Relaxed structures from a DFT study of cyclo[CCH(O)CH2CH2CCHCH2CH2] adsorbed on Rh(211)

They can include metastable forms and reference structures, such as a clean host or a free molecule. Learned potentials proposed many of the starting structures, and made any amorphous part.

A slab (C8H10ORh72), relaxed in rev-vdW-DF2 with the first 36 atoms held:
91
Lattice="10.4379 0 0 -2.0876 10.227 0 0 0 25" pbc="T T F"
Rh 9.394 0.852 6
Rh 7.307 2.557 6
Rh 5.219 4.261 6
Rh 3.131 5.966 6
Rh 1.044 7.67 6
Rh -1.044 9.375 6
Rh 3.479 0 6.778
Rh 1.392 1.704 6.778
Rh -0.696 3.409 6.778
Rh 7.654 5.114 6.778
Rh 5.567 6.818 6.778
Rh 3.479 8.523 6.778
Rh 5.915 0.852 7.556
Rh 3.827 2.557 7.556
Rh 1.74 4.261 7.556
Rh -0.348 5.966 7.556
Rh 8.002 7.67 7.556
Rh 5.915 9.375 7.556
Rh 0 0 8.334
Rh 8.35 1.704 8.334
Rh 6.263 3.409 8.334
Rh 4.175 5.114 8.334
Rh 2.088 6.818 8.334
Rh 0 8.523 8.334
Rh 2.436 0.852 9.112
Rh 0.348 2.557 9.112
Rh 8.698 4.261 9.112
Rh 6.611 5.966 9.112
Rh 4.523 7.67 9.112
Rh 2.436 9.375 9.112
Rh 6.959 0 9.89
Rh 4.871 1.704 9.89
Rh 2.783 3.409 9.89
Rh 0.696 5.114 9.89
Rh -1.392 6.818 9.89
Rh 6.959 8.523 9.89
Rh 1.04 7.655 10.643
Rh 9.38 0.839 10.686
Rh 7.301 2.541 10.661
Rh 5.207 4.249 10.651
Rh 3.129 5.961 10.651
Rh -1.064 9.367 10.67
Rh 1.355 1.693 11.428
Rh 9.727 3.381 11.408
Rh 7.639 5.083 11.394
Rh 5.553 6.802 11.387
Rh 3.467 8.507 11.392
Rh 1.368 10.208 11.395
Rh 5.931 0.855 12.182
Rh 3.826 2.56 12.168
Rh 1.746 4.26 12.178
Rh -0.348 5.952 12.164
Rh 8.005 7.658 12.166
Rh 5.901 9.379 12.181
Rh 6.255 3.395 13.01
Rh 4.176 5.111 13.023
Rh 2.081 6.805 13.012
Rh 0.013 8.507 13.011
Rh 0.039 0.017 13.069
Rh 8.375 1.711 13.269
Rh 2.492 0.825 13.691
Rh 8.66 4.309 13.685
Rh 6.597 5.963 13.689
Rh 4.504 7.642 13.693
Rh 2.426 9.345 13.688
Rh 0.353 2.55 13.911
Rh 4.867 1.661 14.411
Rh 9.027 6.798 14.404
Rh 6.854 8.406 14.428
Rh 4.763 10.131 14.444
Rh 2.771 3.36 14.466
Rh 0.661 5.138 14.465
C 9.258 1.939 15.145
O 8.092 9.879 15.127
H 8.019 3.744 15.474
C 1.286 2.832 15.755
C 9.611 0.689 15.933
H 2.074 0.841 16.07
C 8.68 3.026 16.051
C 0.62 4.048 16.25
H 8.664 0.299 16.381
C 1.474 1.599 16.617
H 7.93 2.563 16.724
C -0.763 3.877 16.881
H 1.268 4.696 16.877
H 9.226 4.87 17.047
C 0.165 0.932 17.082
H 2.073 1.878 17.506
H -1.684 10.174 17.516
H 10.113 1.517 17.872
H -0.635 3.436 17.886

A slab (C8H10ORh72), relaxed in rev-vdW-DF2 with the first 36 atoms held:
91
Lattice="10.4379 0 0 -2.0876 10.227 0 0 0 25" pbc="T T F"
Rh 9.394 0.852 6
Rh 7.307 2.557 6
Rh 5.219 4.261 6
Rh 3.131 5.966 6
Rh 1.044 7.67 6
Rh -1.044 9.375 6
Rh 3.479 0 6.778
Rh 1.392 1.704 6.778
Rh -0.696 3.409 6.778
Rh 7.654 5.114 6.778
Rh 5.567 6.818 6.778
Rh 3.479 8.523 6.778
Rh 5.915 0.852 7.556
Rh 3.827 2.557 7.556
Rh 1.74 4.261 7.556
Rh -0.348 5.966 7.556
Rh 8.002 7.67 7.556
Rh 5.915 9.375 7.556
Rh 0 0 8.334
Rh 8.35 1.704 8.334
Rh 6.263 3.409 8.334
Rh 4.175 5.114 8.334
Rh 2.088 6.818 8.334
Rh 0 8.523 8.334
Rh 2.436 0.852 9.112
Rh 0.348 2.557 9.112
Rh 8.698 4.261 9.112
Rh 6.611 5.966 9.112
Rh 4.523 7.67 9.112
Rh 2.436 9.375 9.112
Rh 6.959 0 9.89
Rh 4.871 1.704 9.89
Rh 2.783 3.409 9.89
Rh 0.696 5.114 9.89
Rh -1.392 6.818 9.89
Rh 6.959 8.523 9.89
Rh 9.38 0.836 10.648
Rh 1.031 7.655 10.639
Rh -1.049 9.369 10.645
Rh 7.278 2.554 10.691
Rh 5.209 4.245 10.658
Rh 3.137 5.936 10.689
Rh 1.37 1.679 11.392
Rh 9.728 3.382 11.4
Rh 7.642 5.091 11.392
Rh 5.558 6.803 11.385
Rh 3.454 8.501 11.392
Rh 1.37 10.203 11.398
Rh 5.907 0.857 12.178
Rh 3.796 2.55 12.207
Rh 1.737 4.252 12.198
Rh -0.344 5.963 12.173
Rh 7.991 7.638 12.192
Rh 5.904 9.377 12.172
Rh 8.346 1.696 13.038
Rh 4.136 5.133 13.049
Rh 2.074 6.813 13.008
Rh -0.005 8.5 13.021
Rh 8.336 10.215 13.03
Rh 6.278 3.373 13.097
Rh 2.383 0.77 13.676
Rh 0.306 2.508 13.678
Rh 8.744 4.25 13.708
Rh 6.674 6.04 13.741
Rh 4.51 7.705 13.693
Rh 2.416 9.334 13.698
Rh 4.787 1.598 14.445
Rh -1.364 6.781 14.423
Rh 6.933 8.525 14.415
Rh 4.83 10.196 14.419
Rh 0.724 5.099 14.487
Rh 2.726 3.292 14.601
O 5.458 4.641 14.68
H 3.125 6.506 15.666
C 4.32 2.912 15.874
C 5.133 4.173 16.006
C 2.021 4.714 15.981
H 0.755 3.028 16.47
H 6.104 3.935 16.491
C 3.028 5.737 16.455
C 1.762 3.446 16.574
H 5.117 6.151 16.832
C 4.455 5.266 16.851
H 3.726 1.18 16.987
C 3.908 2.25 17.179
H 2.599 6.267 17.328
C 2.595 2.874 17.715
H 4.722 2.311 17.925
H 4.466 4.896 17.888
H 2.012 2.11 18.249
H 2.815 3.672 18.443

A slab (C8H10ORh72), relaxed in rev-vdW-DF2 with the first 36 atoms held:
91
Lattice="10.4379 0 0 -2.0876 10.227 0 0 0 25" pbc="T T F"
Rh 9.394 0.852 6
Rh 7.307 2.557 6
Rh 5.219 4.261 6
Rh 3.131 5.966 6
Rh 1.044 7.67 6
Rh -1.044 9.375 6
Rh 3.479 0 6.778
Rh 1.392 1.704 6.778
Rh -0.696 3.409 6.778
Rh 7.654 5.114 6.778
Rh 5.567 6.818 6.778
Rh 3.479 8.523 6.778
Rh 5.915 0.852 7.556
Rh 3.827 2.557 7.556
Rh 1.74 4.261 7.556
Rh -0.348 5.966 7.556
Rh 8.002 7.67 7.556
Rh 5.915 9.375 7.556
Rh 0 0 8.334
Rh 8.35 1.704 8.334
Rh 6.263 3.409 8.334
Rh 4.175 5.114 8.334
Rh 2.088 6.818 8.334
Rh 0 8.523 8.334
Rh 2.436 0.852 9.112
Rh 0.348 2.557 9.112
Rh 8.698 4.261 9.112
Rh 6.611 5.966 9.112
Rh 4.523 7.67 9.112
Rh 2.436 9.375 9.112
Rh 6.959 0 9.89
Rh 4.871 1.704 9.89
Rh 2.783 3.409 9.89
Rh 0.696 5.114 9.89
Rh -1.392 6.818 9.89
Rh 6.959 8.523 9.89
Rh 9.382 0.836 10.656
Rh 7.307 2.543 10.658
Rh 5.21 4.249 10.653
Rh 3.113 5.955 10.655
Rh 1.041 7.665 10.654
Rh -1.053 9.359 10.651
Rh 1.369 1.681 11.392
Rh 9.721 3.386 11.402
Rh 7.658 5.087 11.42
Rh 5.549 6.799 11.4
Rh 3.464 8.508 11.397
Rh 1.38 10.209 11.388
Rh 5.913 0.856 12.177
Rh 3.826 2.544 12.191
Rh 1.726 4.257 12.171
Rh -0.348 5.973 12.185
Rh 8 7.672 12.176
Rh 5.892 9.406 12.209
Rh 6.23 3.434 12.984
Rh 4.153 5.119 13.026
Rh 2.078 6.819 13.03
Rh -0.009 8.515 13.039
Rh 8.352 10.212 13.012
Rh 8.355 1.729 13.188
Rh 2.434 0.827 13.684
Rh 0.404 2.529 13.681
Rh 6.557 6.002 13.686
Rh 4.502 7.68 13.7
Rh 2.4 9.334 13.691
Rh 8.689 4.257 13.879
Rh 2.778 3.378 14.413
Rh 6.914 8.504 14.416
Rh 4.768 1.625 14.466
Rh 0.716 5.064 14.48
Rh 8.974 6.771 14.485
Rh 4.84 10.183 14.495
H 6.366 3.362 14.982
C 8.383 2.607 15.056
H -0.081 1.719 15.472
C 7.017 2.745 15.697
C 8.722 5.179 15.752
O 6.358 1.483 15.863
C 9.507 2.231 16.017
H 6.619 5.548 16.085
C -0.393 4.761 16.241
C 7.465 5.052 16.608
H 9.149 1.411 16.671
C -0.317 3.369 16.873
H 0.12 5.516 16.873
C 7.008 3.61 16.955
H 0.735 3.118 17.081
H 5.977 3.647 17.341
H 7.62 5.624 17.543
H 7.63 3.15 17.737
H 9.618 3.412 17.857

A slab (C8H10ORh72), relaxed in rev-vdW-DF2 with the first 36 atoms held:
91
Lattice="10.4379 0 0 -2.0876 10.227 0 0 0 25" pbc="T T F"
Rh 9.394 0.852 6
Rh 7.307 2.557 6
Rh 5.219 4.261 6
Rh 3.131 5.966 6
Rh 1.044 7.67 6
Rh -1.044 9.375 6
Rh 3.479 0 6.778
Rh 1.392 1.704 6.778
Rh -0.696 3.409 6.778
Rh 7.654 5.114 6.778
Rh 5.567 6.818 6.778
Rh 3.479 8.523 6.778
Rh 5.915 0.852 7.556
Rh 3.827 2.557 7.556
Rh 1.74 4.261 7.556
Rh -0.348 5.966 7.556
Rh 8.002 7.67 7.556
Rh 5.915 9.375 7.556
Rh 0 0 8.334
Rh 8.35 1.704 8.334
Rh 6.263 3.409 8.334
Rh 4.175 5.114 8.334
Rh 2.088 6.818 8.334
Rh 0 8.523 8.334
Rh 2.436 0.852 9.112
Rh 0.348 2.557 9.112
Rh 8.698 4.261 9.112
Rh 6.611 5.966 9.112
Rh 4.523 7.67 9.112
Rh 2.436 9.375 9.112
Rh 6.959 0 9.89
Rh 4.871 1.704 9.89
Rh 2.783 3.409 9.89
Rh 0.696 5.114 9.89
Rh -1.392 6.818 9.89
Rh 6.959 8.523 9.89
Rh 7.301 2.545 10.641
Rh 9.389 0.836 10.651
Rh 5.202 4.262 10.658
Rh 3.119 5.949 10.666
Rh 1.031 7.658 10.655
Rh -1.051 9.368 10.658
Rh 1.381 1.689 11.396
Rh 9.727 3.389 11.397
Rh 7.621 5.107 11.426
Rh 5.548 6.788 11.412
Rh 3.462 8.496 11.396
Rh 1.375 10.213 11.392
Rh 5.905 0.862 12.184
Rh 3.83 2.562 12.172
Rh 1.772 4.249 12.214
Rh -0.35 5.967 12.177
Rh 8.002 7.658 12.193
Rh 5.917 9.362 12.168
Rh 8.356 1.692 13.017
Rh 6.277 3.389 12.965
Rh 2.064 6.821 13.01
Rh -0.008 8.512 13.049
Rh -2.082 10.225 13.027
Rh 4.18 5.118 13.251
Rh 2.409 0.818 13.692
Rh 0.353 2.538 13.701
Rh 8.724 4.217 13.674
Rh 4.497 7.723 13.687
Rh 2.415 9.396 13.686
Rh 6.575 5.912 13.931
Rh 6.935 0.004 14.404
Rh 4.884 1.66 14.444
Rh 0.663 5.063 14.42
Rh 2.717 3.365 14.498
Rh 8.995 6.72 14.495
Rh 6.923 8.546 14.465
C 4.967 5.406 15.153
H 3.887 7.439 15.391
H 6.964 3.314 15.469
O 4.339 3.084 15.805
C 7.476 6.188 15.777
C 4.432 6.593 15.953
C 5.145 4.229 16.143
C 6.844 7.441 16.239
C 6.599 3.82 16.386
H 3.562 6.236 16.541
H 8.57 4.586 16.731
C 7.543 4.99 16.725
C 5.464 7.264 16.879
H 7.503 8.073 16.87
H 4.728 4.561 17.117
H 6.628 3.072 17.198
H 5.073 8.239 17.209
H 7.339 5.345 17.753
H 5.575 6.646 17.794

A slab (C8H10ORh72), relaxed in rev-vdW-DF2 with the first 36 atoms held:
91
Lattice="10.4379 0 0 -2.0876 10.227 0 0 0 25" pbc="T T F"
Rh 9.394 0.852 6
Rh 7.307 2.557 6
Rh 5.219 4.261 6
Rh 3.131 5.966 6
Rh 1.044 7.67 6
Rh -1.044 9.375 6
Rh 3.479 0 6.778
Rh 1.392 1.704 6.778
Rh -0.696 3.409 6.778
Rh 7.654 5.114 6.778
Rh 5.567 6.818 6.778
Rh 3.479 8.523 6.778
Rh 5.915 0.852 7.556
Rh 3.827 2.557 7.556
Rh 1.74 4.261 7.556
Rh -0.348 5.966 7.556
Rh 8.002 7.67 7.556
Rh 5.915 9.375 7.556
Rh 0 0 8.334
Rh 8.35 1.704 8.334
Rh 6.263 3.409 8.334
Rh 4.175 5.114 8.334
Rh 2.088 6.818 8.334
Rh 0 8.523 8.334
Rh 2.436 0.852 9.112
Rh 0.348 2.557 9.112
Rh 8.698 4.261 9.112
Rh 6.611 5.966 9.112
Rh 4.523 7.67 9.112
Rh 2.436 9.375 9.112
Rh 6.959 0 9.89
Rh 4.871 1.704 9.89
Rh 2.783 3.409 9.89
Rh 0.696 5.114 9.89
Rh -1.392 6.818 9.89
Rh 6.959 8.523 9.89
Rh 1.044 7.663 10.65
Rh -1.056 9.36 10.648
Rh 9.38 0.839 10.663
Rh 7.297 2.547 10.668
Rh 5.21 4.254 10.654
Rh 3.123 5.957 10.652
Rh 1.364 1.688 11.398
Rh 9.71 3.388 11.415
Rh 7.642 5.082 11.41
Rh 5.56 6.795 11.398
Rh 3.466 8.512 11.387
Rh 1.378 10.206 11.39
Rh 5.914 0.855 12.185
Rh 3.844 2.558 12.172
Rh 1.738 4.272 12.165
Rh -0.35 5.959 12.19
Rh 8.021 7.65 12.194
Rh 5.916 9.371 12.175
Rh 4.182 5.106 13.02
Rh 2.091 6.804 13.03
Rh -0.002 8.5 13.018
Rh -2.077 10.212 13.016
Rh 8.366 1.679 13.174
Rh 6.284 3.413 13.174
Rh 2.433 0.814 13.678
Rh 0.413 2.517 13.686
Rh 6.579 6.006 13.697
Rh 4.501 7.669 13.688
Rh 2.4 9.335 13.696
Rh 8.711 4.247 13.887
Rh 4.753 1.612 14.429
Rh 2.794 3.372 14.402
Rh 6.908 8.508 14.407
Rh 4.79 10.12 14.446
Rh 0.673 5.034 14.471
Rh 9.027 6.871 14.455
C 7.236 3.343 14.998
C 7.773 1.973 15.202
H 6.814 1.349 15.573
H 0.381 2.284 15.646
C -0.744 4.187 15.716
H 6.238 5.105 15.759
H 9.232 0.762 16.24
C -0.448 2.791 16.238
C 6.693 4.168 16.155
C 8.821 1.784 16.3
O 8.899 6.435 16.332
H 5.845 3.619 16.613
C 9.06 5.098 16.754
H 0.025 2.87 17.237
H 8.312 1.852 17.278
C 7.704 4.543 17.258
H -0.696 5.123 17.637
H 7.897 3.682 17.915
H 7.255 5.325 17.891
